Relaxed point defects in NdZnPO (P4/nmm)

Each is one defect in a periodic cell, named by the atoms that it adds and removes. Nearby atoms may have rearranged, and its site needn't be the most stable one. Unless it was free, the lattice is the bulk crystal's, which may come from another functional.

One Zn vacancy (Nd32O32P32Zn31, charge -2), relaxed in r2SCAN:
127
Lattice="7.9615 7.9615 -8.8582 7.9615 -7.9615 -8.8582 -7.9615 7.9615 -8.8582" pbc="T T T"
P 6.975 6.988 -23.601
Zn 7.021 5.031 -22.157
Zn 4.99 6.977 -22.153
P 4.984 4.987 -20.686
P 8.974 4.993 -20.693
P 4.937 8.958 -20.679
Nd 2.985 2.987 -18.917
Nd 6.962 2.989 -18.915
Nd 10.947 2.994 -18.929
Nd 2.985 6.975 -18.926
Nd 6.969 6.986 -18.925
Nd 2.985 10.939 -18.926
O 2.986 0.996 -17.722
O 6.964 0.995 -17.713
O 10.947 0.995 -17.718
O 0.999 2.984 -17.716
O 4.973 2.984 -17.715
O 8.957 2.986 -17.717
O 2.986 4.983 -17.739
O 6.964 4.977 -17.715
O 1 6.969 -17.711
O 4.971 6.969 -17.711
O 2.986 8.957 -17.713
O 6.957 8.957 -17.687
O 0.999 10.945 -17.711
O 4.971 10.945 -17.711
O 2.986 12.93 -17.739
Nd 1.01 0.995 -16.481
Nd 4.962 0.995 -16.481
Nd 8.949 0.995 -16.504
Nd 12.946 0.995 -16.504
Nd 1.015 4.968 -16.5
Nd 4.956 4.968 -16.5
Nd 8.954 4.978 -16.516
Nd 1.004 8.957 -16.498
Nd 4.967 8.957 -16.497
Nd 1.015 12.945 -16.501
P 2.985 -1.035 -14.809
P 10.947 -1 -14.76
P 2.985 3.025 -14.808
P 10.947 2.989 -14.76
P 2.985 7.002 -14.752
P 2.985 10.911 -14.753
P 6.958 -0.974 -14.743
P -0.987 2.963 -14.742
P 6.958 2.963 -14.742
P -0.991 6.955 -14.744
P 6.962 6.955 -14.744
P -0.991 10.958 -14.744
Zn 2.985 -2.966 -13.359
Zn 2.985 4.957 -13.359
Zn 10.947 -2.976 -13.289
Zn 6.912 -2.932 -13.3
Zn 8.943 -0.985 -13.295
Zn 1.166 -0.819 -13.274
Zn 4.805 -0.82 -13.274
Zn 10.947 0.995 -13.3
Zn 1.166 2.811 -13.273
Zn 4.805 2.812 -13.274
Zn -2.972 2.976 -13.294
Zn 8.943 2.976 -13.294
Zn -0.941 4.921 -13.298
Zn 6.912 4.921 -13.299
Zn 10.947 4.966 -13.289
Zn -2.97 6.948 -13.272
Zn 4.966 6.95 -13.258
Zn 8.941 6.948 -13.272
Zn 1.005 6.95 -13.258
Zn -0.989 8.957 -13.311
Zn 2.986 8.957 -13.296
Zn 6.96 8.956 -13.311
Zn -2.969 10.967 -13.272
Zn 1.005 10.965 -13.258
Zn -0.98 0.995 -13.238
Zn 6.952 0.994 -13.238
P 4.958 -2.968 -11.835
P 8.949 -2.975 -11.827
P 0.933 0.996 -11.752
P 5.039 0.996 -11.752
P 8.996 0.996 -11.821
P -2.978 4.967 -11.827
P 1.012 4.961 -11.834
P 4.958 4.96 -11.835
P 8.949 4.967 -11.827
P -2.984 8.958 -11.83
P 0.989 8.958 -11.817
P 4.983 8.958 -11.818
Nd 6.97 -4.972 -10.057
Nd 2.985 -0.98 -10.093
Nd 6.963 -0.975 -10.067
Nd -0.992 2.966 -10.067
Nd 2.985 2.971 -10.093
Nd 6.963 2.966 -10.067
Nd -4.976 6.965 -10.059
Nd -0.999 6.964 -10.057
Nd 2.985 6.959 -10.071
Nd 6.97 6.964 -10.057
O 6.968 -6.966 -8.855
O 4.975 -4.975 -8.858
O 2.985 -2.982 -8.864
O 6.968 -2.985 -8.857
O 0.996 -0.992 -8.855
O 4.975 -0.992 -8.855
O 2.985 0.995 -8.855
O 0.996 2.982 -8.855
O 4.975 2.982 -8.855
O -0.997 4.975 -8.857
O 2.985 4.972 -8.864
O 6.968 4.975 -8.857
O -6.963 6.968 -8.857
O -2.989 6.968 -8.857
O 0.995 6.966 -8.858
O 4.975 6.966 -8.858
O 6.975 0.995 -8.829
Nd 4.979 -2.983 -7.658
Nd 0.995 0.995 -7.655
Nd 4.976 0.995 -7.655
Nd 0.992 4.973 -7.659
Nd 4.979 4.973 -7.659
Nd -3.005 4.984 -7.642
P 2.985 -1 -5.886
P -1 2.996 -5.886
P 2.986 2.989 -5.886
Zn 2.986 0.995 -4.442
Zn -2.995 3.003 -4.4
Zn 0.98 3.005 -4.414
P 0.994 0.996 -2.971
